Relaxed point defects in CdMg3S4 (Pmn21)

Each is one defect in a periodic cell, named by the atoms that it adds and removes. Nearby atoms may have rearranged, and its site needn't be the most stable one. Unless it was free, the lattice is the bulk crystal's, which may come from another functional.

Li in place of one Mg atom (Cd6LiMg17S24, charge +1), relaxed in r2SCAN:
48
Lattice="0 7.0251 -6.5459 8.1145 0 -6.5459 -8.1145 -7.0251 -6.5459" pbc="T T T"
S 0.039 -1.261 -17.106
Li 0.033 0.821 -16.106
S 2.066 -2.353 -13.899
S -2.052 -2.338 -13.937
S 6.016 4.654 -13.893
S 4.046 1.142 -13.756
S -0.028 1.287 -13.839
S -4.128 1.174 -13.624
Mg -1.857 -4.663 -13.269
Mg -4.033 -1.235 -13.073
Cd -0.002 -1.094 -13.063
Mg -2.022 2.36 -13.072
Mg 1.986 2.36 -13.091
S -1.05 -4.455 -10.851
S 1.067 -4.404 -10.791
S -3.994 -1.429 -10.628
S 3.983 -1.299 -10.602
S 6.101 2.348 -10.633
S -2.045 2.419 -10.613
S 2.033 2.379 -10.64
S 4.078 5.755 -10.631
S -0.048 -0.936 -10.5
Mg -6.111 -2.391 -9.79
Mg -1.862 -2.339 -9.797
Mg 1.867 -2.205 -9.784
Cd 4.057 1.122 -9.757
Mg 0.018 1.362 -9.79
Mg 2.026 4.65 -9.832
Mg 6.143 4.661 -9.834
Cd -3.621 0.801 -9.616
Cd -4.492 -6.154 -9.519
S -8.068 -5.893 -7.543
S -2.113 -2.374 -7.379
S 2.093 -2.36 -7.37
S 2.119 4.653 -7.39
S 0.006 1.28 -7.335
S 4.15 1.191 -7.186
Mg -6.241 -4.645 -6.613
Cd -0.009 -1.166 -6.575
Mg 2.084 2.352 -6.582
Mg -4.079 -1.213 -6.495
Mg 4.065 -1.163 -6.548
Mg -2.035 2.368 -6.519
Cd 0.016 5.812 -6.518
S 2.01 2.341 -4.117
S -0.012 -1.217 -4.023
Mg -0.03 1.144 -3.422
Mg -2.069 -2.305 -3.226

Li in place of one Mg atom (Cd6LiMg17S24, charge +3), relaxed in r2SCAN:
48
Lattice="0 7.0251 -6.5459 8.1145 0 -6.5459 -8.1145 -7.0251 -6.5459" pbc="T T T"
S 1.943 2.057 -17.075
S 0.285 -0.956 -17.032
S 0.728 0.772 -15.909
S -2.076 -2.178 -13.989
S -0.178 -5.676 -13.799
S 2.161 -2.417 -13.794
S -4.066 1.146 -13.832
S 5.989 4.654 -13.785
S 4.119 1.153 -13.688
Mg -2.341 -4.484 -13.218
Mg -4.039 -1.129 -12.98
Cd 0.006 -1.733 -12.803
Mg 2.491 2.602 -12.784
Li -0.421 -5.716 -11.374
S -2.205 -4.478 -10.81
S -3.984 -1.202 -10.557
S -1.902 2.382 -10.569
S 4.03 5.818 -10.627
S 4.022 -1.355 -10.536
S 1.934 2.382 -10.52
S 6.079 2.458 -10.542
S 0.024 -1.201 -10.409
Cd -4.09 -5.82 -9.893
Mg 6.077 4.81 -9.865
Cd 4.018 1.111 -9.786
Mg -5.908 -2.374 -9.715
Mg -2.026 -2.366 -9.721
Mg 1.997 -2.389 -9.669
Cd -3.848 1.103 -9.653
Mg 0.023 1.146 -9.697
Mg 2.065 4.699 -9.709
S 2.034 -2.363 -7.267
S -2.052 -2.321 -7.28
S -0.018 1.214 -7.271
S 3.913 1.171 -7.266
S 2.143 4.666 -7.257
Cd 0.017 5.87 -6.934
Mg -6.113 -4.786 -6.756
Mg 4.022 -1.111 -6.513
Mg -4.019 -1.161 -6.409
Mg -1.966 2.349 -6.43
Mg 1.955 2.36 -6.439
Mg -2.468 -4.427 -6.317
Cd -0.004 -1.135 -6.32
S 1.87 2.416 -3.985
S -0.005 -1.132 -3.77
Mg -0.098 1.243 -3.216
Mg -2.03 -2.35 -3.143

Li in place of one Mg atom (Cd6LiMg17S24, charge +2, atomic moments summing to 0.6 μB), relaxed in r2SCAN:
48
Lattice="0 7.0251 -6.5459 8.1145 0 -6.5459 -8.1145 -7.0251 -6.5459" pbc="T T T"
S 0.045 -1.242 -17.1
Li -0.012 0.828 -16.167
S -2.027 -2.364 -13.875
S -0.026 1.32 -13.936
S 6.01 4.615 -13.868
S 2.046 -2.371 -13.845
S 4.035 1.127 -13.725
S -4.078 1.13 -13.642
Mg -1.901 -4.755 -13.527
Cd 0.006 -1.023 -13.074
Mg -2.009 2.358 -13.061
Mg 1.984 2.353 -13.086
Mg -4.044 -1.265 -13.041
S -1 -4.27 -11.036
S 1.01 -4.222 -10.938
S -4.022 -1.389 -10.595
S 4.007 -1.301 -10.593
S 6.11 2.34 -10.558
S -2.034 2.424 -10.616
S 2.012 2.366 -10.645
S 4.099 5.726 -10.61
S -0.054 -0.889 -10.505
Mg -6.117 -2.385 -9.758
Cd 4.026 1.117 -9.771
Mg 2.038 4.627 -9.822
Mg 6.162 4.662 -9.81
Mg -1.895 -2.223 -9.748
Mg 1.893 -2.05 -9.716
Mg 0.007 1.396 -9.73
Cd -3.592 0.834 -9.579
Cd -4.504 -6.186 -9.532
S -8.046 -5.972 -7.548
S -2.109 -2.384 -7.364
S 2.136 4.614 -7.38
S 2.081 -2.37 -7.348
S -0.012 1.267 -7.285
S 4.102 1.14 -7.195
Mg -6.182 -4.72 -6.766
Mg -4.07 -1.224 -6.477
Cd -0.014 -1.177 -6.537
Mg 4.067 -1.202 -6.526
Mg -2.052 2.345 -6.459
Mg 2.07 2.331 -6.547
Cd 0.021 5.726 -6.52
S 2.008 2.35 -4.081
S -0.002 -1.25 -4.001
Mg -0.012 1.103 -3.435
Mg -2.058 -2.317 -3.198

Li in place of one Mg atom (Cd12LiMg35S48, charge -1), relaxed in r2SCAN:
96
Lattice="8.1145 7.0251 -6.5459 -8.1145 7.0251 -6.5459 0 14.0501 6.5459" pbc="T T T"
S -0.007 12.889 -10.508
Mg -2.029 11.701 -9.807
Mg 2.023 11.711 -9.813
Mg 0.024 15.249 -9.822
S 0 8.282 -7.351
S -2.092 11.673 -7.354
S 2.084 11.681 -7.354
S -0.01 15.301 -7.35
S -2.089 18.706 -7.359
S 2.086 18.713 -7.357
S -0.005 22.331 -7.353
S -4.056 8.178 -7.211
S 4.05 8.185 -7.232
S -4.058 15.21 -7.229
S 4.061 15.207 -7.243
Mg 2.032 16.397 -6.565
Li -6.085 9.368 -6.522
Mg -2.067 9.354 -6.536
Mg 2.027 9.375 -6.532
Mg 6.11 9.361 -6.541
Mg -4.092 12.843 -6.543
Cd -0.013 12.885 -6.536
Mg 4.062 12.869 -6.539
Mg -2.035 16.399 -6.536
Cd 0.001 19.913 -6.531
Cd 0.001 27.003 -6.538
S -4.054 5.768 -4.075
S 4.052 5.77 -4.084
S -6.157 9.402 -4.078
S -1.971 9.394 -4.075
S 1.967 9.397 -4.078
S 6.134 9.396 -4.076
S -4.058 12.805 -4.077
S 4.052 12.801 -4.081
S -6.148 16.436 -4.082
S -1.974 16.432 -4.081
S 1.968 16.431 -4.102
S 6.143 16.434 -4.085
S -4.062 19.838 -4.083
S 4.058 19.831 -4.081
S -1.983 23.444 -4.083
S 1.967 23.447 -4.08
S -0.002 5.866 -3.966
S 0 12.896 -3.965
S -0.006 19.924 -3.965
Mg -2.028 4.678 -3.252
Cd -4.107 8.21 -3.291
Mg -0.008 8.207 -3.252
Mg -6.096 11.67 -3.285
Mg -2.032 11.697 -3.271
Mg 2.023 11.702 -3.261
Mg 6.093 11.701 -3.272
Cd -4.064 15.213 -3.259
Mg 0 15.242 -3.27
Cd 4.055 15.22 -3.266
Mg -2.039 18.739 -3.259
Mg 2.024 18.733 -3.269
Mg 6.093 18.738 -3.252
Mg -0.012 22.271 -3.254
Mg 2.024 4.669 -3.219
Cd 4.058 8.18 -3.248
Mg -6.086 18.742 -3.248
Cd -4.076 22.254 -3.172
Cd 4.063 22.251 -3.246
S -0.006 1.268 -0.802
S 2.095 4.643 -0.81
S -2.09 4.654 -0.803
S -0.007 8.279 -0.801
S -2.089 11.682 -0.813
S 2.087 11.679 -0.809
S 0.002 15.304 -0.82
S -6.034 18.704 -0.801
S -2.087 18.696 -0.812
S 2.082 18.706 -0.822
S 6.029 18.7 -0.807
S -4.059 15.211 -0.69
S 4.054 15.21 -0.705
Cd 0.045 5.828 0
Mg -2.036 9.371 0.005
Mg 2.026 9.367 0.009
Mg -4.061 12.867 0.012
Cd -0.001 12.89 0.024
Mg 4.056 12.87 0.019
Mg -6.088 16.407 0.014
Mg -2.029 16.399 0.014
Mg 2.032 16.404 0.017
Mg 6.077 16.404 0.018
Mg -4.059 19.919 0.01
Cd -0.009 19.917 0.021
Mg 4.059 19.889 0.012
S -1.968 16.423 2.46
S 1.971 16.424 2.45
S -0.006 5.878 2.582
S 0.001 12.901 2.581
Mg -0.002 8.212 3.283
Mg 0.009 15.25 3.336
